Relaxed structures: P21/c LaTaO4(001) on Pm-3m SrTiO3(110)

1 cell of LaTaO4(001) on 2 of SrTiO3(110), with [010] along [1-10]; the film is strained by +2.5% and −0.8% in the plane and +0.0% along its normal. The learned potential PET-MAD placed the film on the substrate, for up to three pairs of terminations. DFT then relaxed up to 6 Å on each side of the interface, with the rest of the substrate held and the rest of the film rigid, and the same atoms of each slab alone.

The interface (10 La, 82 O, 14 Sr, 10 Ta and 14 Ti atoms), relaxed in r2SCAN+rVV10:
130
Lattice="0 5.5182 0 -7.804 0 0 0 0 51.2" pbc="T T F"
O -5.85 4.438 6.608
O -1.948 4.438 6.608
O -7.802 2.602 7.513
O -3.9 2.602 7.513
Ti -5.852 3.034 7.636
Ti -1.95 3.034 7.636
Sr -7.802 0.075 7.69
Sr -3.901 0.075 7.69
O -5.852 1.203 8.927
O -1.95 1.203 8.927
O -5.854 3.964 9.187
O -1.952 3.964 9.187
Ti -5.851 0.065 10.414
Ti -1.949 0.065 10.414
O -3.902 5.502 10.422
O 0 5.502 10.422
Sr -7.803 2.793 10.46
Sr -3.901 2.793 10.46
O -5.853 1.38 11.806
O -1.951 1.38 11.806
O -5.853 4.139 11.806
O -1.951 4.139 11.806
Sr -3.902 0 13.186
Sr 0 0 13.186
Ti -5.853 2.759 13.186
O -3.902 2.759 13.186
Ti -1.951 2.759 13.186
O 0 2.759 13.186
O -5.853 1.38 14.566
O -1.951 1.38 14.566
O -5.853 4.139 14.566
O -1.951 4.139 14.566
Ti -5.853 0 15.945
O -3.902 0 15.945
Ti -1.951 0 15.945
O 0 0 15.945
Sr -3.902 2.759 15.945
Sr 0 2.759 15.945
O -5.853 1.38 17.325
O -1.951 1.38 17.325
O -5.853 4.139 17.325
O -1.951 4.139 17.325
Sr -3.902 0 18.704
Sr 0 0 18.704
Ti -5.853 2.759 18.704
O -3.902 2.759 18.704
Ti -1.951 2.759 18.704
O 0 2.759 18.704
O -2.006 4.207 19.979
O -5.902 1.427 20.15
O -5.799 4.162 20.066
O -1.905 1.449 20.175
Sr -3.91 2.735 21.339
Sr -7.774 2.762 21.405
O -7.8 5.383 21.36
Ti -1.857 0.036 21.497
O -3.929 0.157 21.458
Ti -5.821 5.454 21.485
O -2.146 3.926 22.551
O -5.641 4.022 22.794
O -6.054 1.139 23.052
O -1.794 1.103 23.076
Ti -1.818 2.92 24.014
O -7.789 3.061 23.969
Ti -5.859 2.601 24.1
Sr -3.863 5.415 24.111
O -3.925 2.448 24.234
Sr -7.796 0.039 25.139
O -2.157 4.107 25.278
O -6.171 2.166 25.838
O -4.798 5.077 26.334
O -1.095 1.569 26.825
La -3.631 2.637 26.779
O -0.129 4.22 27.026
Ta -7.363 2.563 27.582
O -6.628 0.739 28.247
O -5.57 3.263 28.203
Ta -5.031 5.213 28.246
O -3.21 4.048 28.483
O -3.711 1.079 28.564
La -1.351 5.296 28.925
O -0.249 2.974 29.334
O -5.293 4.932 30.229
La -4.114 2.697 30.486
O -1.676 1.208 30.806
O -2.08 3.851 31.074
Ta -0.5 2.652 31.329
O -6.611 1.67 31.358
O -7.503 4.401 31.987
Ta -5.83 5.418 32.064
O -4.216 1.105 32.296
O -4.629 4.008 32.552
La -2.195 5.461 32.84
O -0.89 2.117 33.192
O -6.202 0.28 33.995
La -4.896 2.446 34.344
O -2.477 3.898 34.632
O -2.876 1.281 34.883
Ta -1.264 2.494 35.115
O -7.4 3.514 35.2
O -0.508 0.739 35.809
Ta -6.639 5.267 35.887
O -5.025 4.051 36.121
O -5.4 1.142 36.377
La -2.998 5.191 36.667
O -1.672 3.047 37.015
O -7.009 4.869 37.814
La -5.685 2.72 38.161
O -3.26 1.244 38.456
O -3.66 3.854 38.707
Ta -2.035 2.649 38.939
O -0.362 1.657 39.022
O -1.294 4.45 39.61
Ta -7.402 5.413 39.631
O -5.791 1.071 39.927
O -6.286 3.977 40.207
La -3.694 5.492 40.489
O -2.475 2.136 40.81
O -0.031 0.418 41.577
La -6.383 2.461 42.056
O -4.117 3.9 42.268
O -4.413 1.212 42.543
Ta -2.85 2.519 42.932
O -1.227 3.557 42.861
Ta -0.332 5.349 43.308
O -2.048 0.704 43.623
O -6.633 4.114 43.685
O -6.978 1.078 44.063
La -4.636 5.141 44.2
O -3.45 3.068 44.595

The strained slab of P21/c LaTaO4(001) alone (10 La, 40 O and 10 Ta atoms), relaxed in r2SCAN+rVV10:
60
Lattice="0 5.5182 0 -7.804 0 0 0 0 32" pbc="T T F"
O -4.413 0.345 6.91
La -3.183 2.374 7.311
O -0.876 3.833 7.453
O -1.193 1.345 7.795
O -5.793 3.476 7.879
Ta -7.501 2.591 8.195
Ta -4.993 5.287 8.575
O -6.62 0.804 8.663
O -3.437 3.978 8.957
O -3.716 1.127 9.252
La -1.455 5.218 9.446
O 0 3.176 9.924
O -5.37 4.901 10.69
La -4.149 2.734 11.015
O -1.55 1.21 11.291
O -2.056 3.827 11.572
O -6.547 1.702 11.909
Ta -0.441 2.656 11.875
O -7.466 4.402 12.488
Ta -5.792 5.419 12.565
O -4.179 1.107 12.797
O -4.592 4.01 13.053
La -2.157 5.463 13.341
O -0.853 2.119 13.693
O -6.165 0.282 14.495
La -4.858 2.448 14.845
O -2.44 3.9 15.133
O -2.838 1.283 15.384
Ta -1.227 2.496 15.616
O -7.363 3.516 15.701
O -0.471 0.741 16.31
Ta -6.602 5.269 16.388
O -4.988 4.052 16.622
O -5.363 1.144 16.878
La -2.961 5.193 17.168
O -1.635 3.049 17.516
O -6.971 4.87 18.315
La -5.648 2.721 18.662
O -3.223 1.246 18.957
O -3.623 3.856 19.208
Ta -1.998 2.651 19.44
O -0.325 1.659 19.523
O -1.256 4.451 20.111
Ta -7.365 5.414 20.133
O -5.754 1.073 20.428
O -6.248 3.978 20.708
La -3.657 5.494 20.989
O -2.438 2.137 21.311
O -7.798 0.419 22.078
La -6.346 2.462 22.557
O -4.08 3.902 22.769
O -4.376 1.213 23.044
Ta -2.812 2.521 23.433
O -1.19 3.558 23.362
Ta -0.295 5.351 23.809
O -2.011 0.706 24.124
O -6.596 4.116 24.186
O -6.941 1.079 24.564
La -4.599 5.143 24.701
O -3.412 3.07 25.096
